Relaxed structures: BeAg2SnTe4

Shear strain was applied to BeAg2SnTe4 between [100] and [001]. The strain is the decrease of the right angle between them, in hundredths of a radian. Indices refer to the conventional cell of the ordered crystal (I-42m). Only the atoms relaxed in the strained cells.

BeAg2SnTe4 (I-42m), relaxed in r2SCAN+D3(BJ)-ATM:
{"group": "I-42m", "cell": {"a": 6.054, "c": 13.04}, "sites": [["Ag", "4d", 0, 0.5, 0.25], ["Be", "2a", 0, 0, 0], ["Sn", "2b", 0, 0, 0.5], ["Te", "8i", 0.226, 0.226, 0.8821]]}

BeAg2SnTe4 (I-42m), +0.75% shear strain between [100] and [001], relaxed in r2SCAN:
{"group": "C2", "cell": {"a": 14.405, "b": 6.087, "c": 6.087, "beta": 114.57}, "sites": [["Ag", "4c", 0.25, 0.002, 0.7495], ["Be", "2a", 0, 0.9994, 0], ["Sn", "2b", 0, 0.4997, 0.5], ["Te", "4c", 0.1178, 0.7729, 0.8906], ["Te", "4c", 0.1178, 0.2255, 0.3433]]}

BeAg2SnTe4 (I-42m), +0.75% shear strain between [100] and [001], relaxed in PBEsol:
{"group": "C2", "cell": {"a": 14.12, "b": 6.059, "c": 6.059, "beta": 114.98}, "sites": [["Ag", "4c", 0.25, 0.5017, 0.2505], ["Be", "2a", 0, 0.9998, 0], ["Sn", "2b", 0, 0.4999, 0.5], ["Te", "4c", 0.1201, 0.2226, 0.3429], ["Te", "4c", 0.1201, 0.7758, 0.8961]]}

BeAg2SnTe4 (I-42m), +0.75% shear strain between [100] and [001], relaxed in r2SCAN+D3(BJ)-ATM:
{"group": "C2", "cell": {"a": 14.341, "b": 6.053, "c": 6.053, "beta": 114.54}, "sites": [["Ag", "4c", 0.25, 0.5023, 0.2505], ["Be", "2a", 0, 0.9993, 0], ["Sn", "2b", 0, 0.4995, 0.5], ["Te", "4c", 0.1179, 0.7732, 0.8909], ["Te", "4c", 0.1179, 0.2251, 0.3429]]}

BeAg2SnTe4 (I-42m), +0.75% shear strain between [100] and [001], relaxed in HSE06:
{"group": "C2", "cell": {"a": 14.465, "b": 6.066, "c": 6.066, "beta": 114.36}, "sites": [["Ag", "4c", 0.25, 0.5018, 0.2504], ["Be", "2a", 0, 0.9996, 0], ["Sn", "2b", 0, 0.4998, 0.5], ["Te", "4c", 0.1162, 0.7721, 0.8883], ["Te", "4c", 0.1163, 0.2264, 0.3426]]}

BeAg2SnTe4 (I-42m), +1.5% shear strain between [100] and [001], relaxed in r2SCAN:
{"group": "C2", "cell": {"a": 14.364, "b": 6.087, "c": 6.087, "beta": 114.21}, "sites": [["Ag", "4c", 0.25, 0.504, 0.251], ["Be", "2a", 0, 0.9989, 0], ["Sn", "2b", 0, 0.4994, 0.5], ["Te", "4c", 0.1178, 0.7721, 0.8898], ["Te", "4c", 0.1178, 0.2247, 0.3424]]}

BeAg2SnTe4 (I-42m), +1.5% shear strain between [100] and [001], relaxed in PBEsol:
{"group": "C2", "cell": {"a": 14.08, "b": 6.059, "c": 6.059, "beta": 114.63}, "sites": [["Ag", "4c", 0.25, 0.5035, 0.2509], ["Be", "2a", 0, 0.9996, 0], ["Sn", "2b", 0, 0.4998, 0.5], ["Te", "4c", 0.1201, 0.2218, 0.3422], ["Te", "4c", 0.1201, 0.775, 0.8954]]}

BeAg2SnTe4 (I-42m), +1.5% shear strain between [100] and [001], relaxed in r2SCAN+D3(BJ)-ATM:
{"group": "C2", "cell": {"a": 14.3, "b": 6.053, "c": 6.053, "beta": 114.18}, "sites": [["Ag", "4c", 0.25, 0.5045, 0.251], ["Be", "2a", 0, 0.9986, 0], ["Sn", "2b", 0, 0.4991, 0.5], ["Te", "4c", 0.1179, 0.7723, 0.8899], ["Te", "4c", 0.1179, 0.2243, 0.3419]]}

BeAg2SnTe4 (I-42m), +1.5% shear strain between [100] and [001], relaxed in HSE06:
{"group": "C2", "cell": {"a": 14.424, "b": 6.066, "c": 6.066, "beta": 114.01}, "sites": [["Ag", "4c", 0.25, 0.5036, 0.2509], ["Be", "2a", 0, 0.9992, 0], ["Sn", "2b", 0, 0.4996, 0.5], ["Te", "4c", 0.1162, 0.7714, 0.8875], ["Te", "4c", 0.1163, 0.2256, 0.3418]]}

BeAg2SnTe4 (I-42m), +2.25% shear strain between [100] and [001], relaxed in r2SCAN:
{"group": "C2", "cell": {"a": 14.323, "b": 6.087, "c": 6.088, "beta": 113.86}, "sites": [["Ag", "4c", 0.25, 0.506, 0.2514], ["Be", "2a", 0, 0.9983, 0], ["Sn", "2b", 0, 0.4992, 0.5], ["Te", "4c", 0.1178, 0.7713, 0.8889], ["Te", "4c", 0.1178, 0.2239, 0.3416]]}

BeAg2SnTe4 (I-42m), +2.25% shear strain between [100] and [001], relaxed in PBEsol:
{"group": "C2", "cell": {"a": 14.039, "b": 6.059, "c": 6.059, "beta": 114.27}, "sites": [["Ag", "4c", 0.2499, 0.5052, 0.2514], ["Be", "2a", 0, 0.9994, 0], ["Sn", "2b", 0, 0.4998, 0.5], ["Te", "4c", 0.1201, 0.221, 0.3416], ["Te", "4c", 0.1201, 0.7743, 0.8948]]}

BeAg2SnTe4 (I-42m), +2.25% shear strain between [100] and [001], relaxed in r2SCAN+D3(BJ)-ATM:
{"group": "C2", "cell": {"a": 14.259, "b": 6.053, "c": 6.053, "beta": 113.83}, "sites": [["Ag", "4c", 0.25, 0.5068, 0.2515], ["Be", "2a", 0, 0.9979, 0], ["Sn", "2b", 0, 0.4986, 0.5], ["Te", "4c", 0.1179, 0.7715, 0.8889], ["Te", "4c", 0.118, 0.2234, 0.341]]}

BeAg2SnTe4 (I-42m), +2.25% shear strain between [100] and [001], relaxed in HSE06:
{"group": "C2", "cell": {"a": 14.383, "b": 6.066, "c": 6.066, "beta": 113.65}, "sites": [["Ag", "4c", 0.25, 0.5055, 0.2513], ["Be", "2a", 0, 0.9988, 0], ["Sn", "2b", 0, 0.4994, 0.5], ["Te", "4c", 0.1162, 0.7706, 0.8867], ["Te", "4c", 0.1163, 0.2248, 0.341]]}
